Relaxed structures: R-3m HgIn(01-12) on P41212 TeO2(100)

2 cells of HgIn(01-12) on 1 of TeO2(100), with [01-1-1] along [010]; the film is strained by +3.5% and −0.8% in the plane and −1.1% along its normal. The learned potential PET-MAD placed the film on the substrate, for up to three pairs of terminations. DFT then relaxed up to 6 Å on each side of the interface, with the rest of the substrate held and the rest of the film rigid, and the same atoms of each slab alone.

The interface (10 Hg, 10 In, 32 O and 16 Te atoms), relaxed in r2SCAN+rVV10:
68
Lattice="4.7759 0 0 0 7.6001 0 0 0 46.08" pbc="T T F"
Te 4.676 7.51 7.016
O 3.181 6.397 7.191
O 4.06 1.507 7.753
O 1.652 4.142 7.987
O 0.884 6.99 8.575
Te 2.242 5.553 8.972
Te 2.477 2.028 9.225
O 3.623 3.411 9.809
O 3.119 0.584 10.314
O 0.723 5.252 10.407
O 1.242 2.409 10.87
Te 0.116 3.823 11.475
Te 4.643 0.014 11.636
O 3.517 6.19 12.185
O 1.731 4.289 12.736
O 4.119 1.411 12.813
O 1.155 7.111 13.312
Te 2.279 5.7 13.859
Te 2.497 1.9 14.077
O 3.62 3.311 14.625
O 0.656 5.211 15.123
O 3.044 0.489 15.201
O 1.233 2.389 15.699
Te 0.109 3.8 16.247
Te 4.667 0 16.465
O 3.543 6.189 17.012
O 1.731 4.289 17.511
O 4.119 1.411 17.588
O 1.155 7.111 18.087
Te 2.279 5.7 18.635
Te 2.497 1.9 18.853
O 3.62 3.311 19.4
O 0.656 5.211 19.899
O 3.044 0.489 19.976
O 1.239 2.388 20.498
Te 0.108 3.805 21.035
Te 4.692 7.58 21.241
O 3.588 6.155 21.79
O 1.713 4.31 22.283
O 4.109 1.366 22.411
O 1.217 7.13 22.81
Te 2.289 5.697 23.42
Te 2.527 1.911 23.568
O 3.576 3.36 24.143
O 0.661 5.284 24.694
O 2.954 0.586 24.849
O 1.143 2.419 25.335
Te 0.095 3.935 25.914
In 1.577 0.621 26.501
Hg 4.208 6.759 27.612
In 2.13 4.811 27.959
Hg 3.345 2.034 28.323
Hg 0.974 1.927 30.445
Hg 0.939 5.809 30.485
In 3.321 0.002 30.604
In 3.417 3.882 30.645
In 4.546 1.474 33.254
Hg 2.158 3.374 33.254
In 4.546 5.274 33.254
Hg 2.158 7.175 33.254
In 0.906 3.368 35.943
In 0.906 7.168 35.943
Hg 3.324 1.466 36.038
Hg 3.324 5.266 36.038
In 1.627 1.502 38.605
In 1.627 5.302 38.605
Hg 4.012 3.399 38.94
Hg 4.012 7.199 38.94

The slab of P41212 TeO2(100) alone (32 O and 16 Te atoms), relaxed in r2SCAN+rVV10:
48
Lattice="4.7759 0 0 0 7.6001 0 0 0 32" pbc="T T F"
Te 4.676 7.51 6.658
O 3.181 6.397 6.833
O 4.06 1.507 7.395
O 1.652 4.142 7.629
O 0.884 6.99 8.217
Te 2.242 5.553 8.614
Te 2.477 2.028 8.867
O 3.623 3.411 9.451
O 3.119 0.584 9.956
O 0.723 5.252 10.049
O 1.242 2.409 10.512
Te 0.116 3.823 11.117
Te 4.643 0.014 11.278
O 3.517 6.19 11.827
O 1.731 4.289 12.377
O 4.119 1.411 12.455
O 1.155 7.111 12.953
Te 2.279 5.7 13.501
Te 2.497 1.9 13.719
O 3.62 3.311 14.267
O 3.044 0.489 14.842
O 0.656 5.211 14.765
O 1.233 2.389 15.341
Te 0.109 3.8 15.889
Te 4.667 0 16.107
O 3.543 6.189 16.654
O 4.119 1.411 17.23
O 1.731 4.289 17.153
O 1.155 7.111 17.729
Te 2.279 5.7 18.277
Te 2.497 1.9 18.495
O 3.62 3.311 19.042
O 0.656 5.211 19.541
O 3.044 0.489 19.618
O 1.256 2.398 20.168
Te 0.127 3.815 20.704
Te 4.654 0.022 20.871
O 3.536 6.215 21.48
O 4.051 1.448 21.937
O 1.656 4.386 22.036
O 1.148 7.207 22.525
Te 2.292 5.829 23.104
Te 2.548 1.763 23.363
O 3.894 3.193 23.778
O 3.122 0.366 24.358
O 0.718 5.304 24.587
O 1.599 2.614 25.151
Te 0.115 3.717 25.319

The strained slab of R-3m HgIn(01-12) alone (10 Hg and 10 In atoms), relaxed in r2SCAN+rVV10:
20
Lattice="4.7759 0 0 0 7.6001 0 0 0 25.6" pbc="T T F"
Hg 0.108 3.578 7.036
Hg 0.108 7.378 7.036
In 2.472 1.676 7.46
In 2.472 5.476 7.46
Hg 0.944 1.653 10.127
In 3.349 3.553 10.106
Hg 0.944 5.453 10.127
In 3.349 7.353 10.106
In 4.471 1.654 12.821
Hg 2.083 3.554 12.821
In 4.471 5.454 12.821
Hg 2.083 7.354 12.821
In 0.831 3.548 15.51
In 0.831 7.348 15.51
Hg 3.249 1.645 15.606
Hg 3.249 5.445 15.606
In 1.552 1.682 18.173
In 1.552 5.482 18.173
Hg 3.937 3.579 18.508
Hg 3.937 7.379 18.508
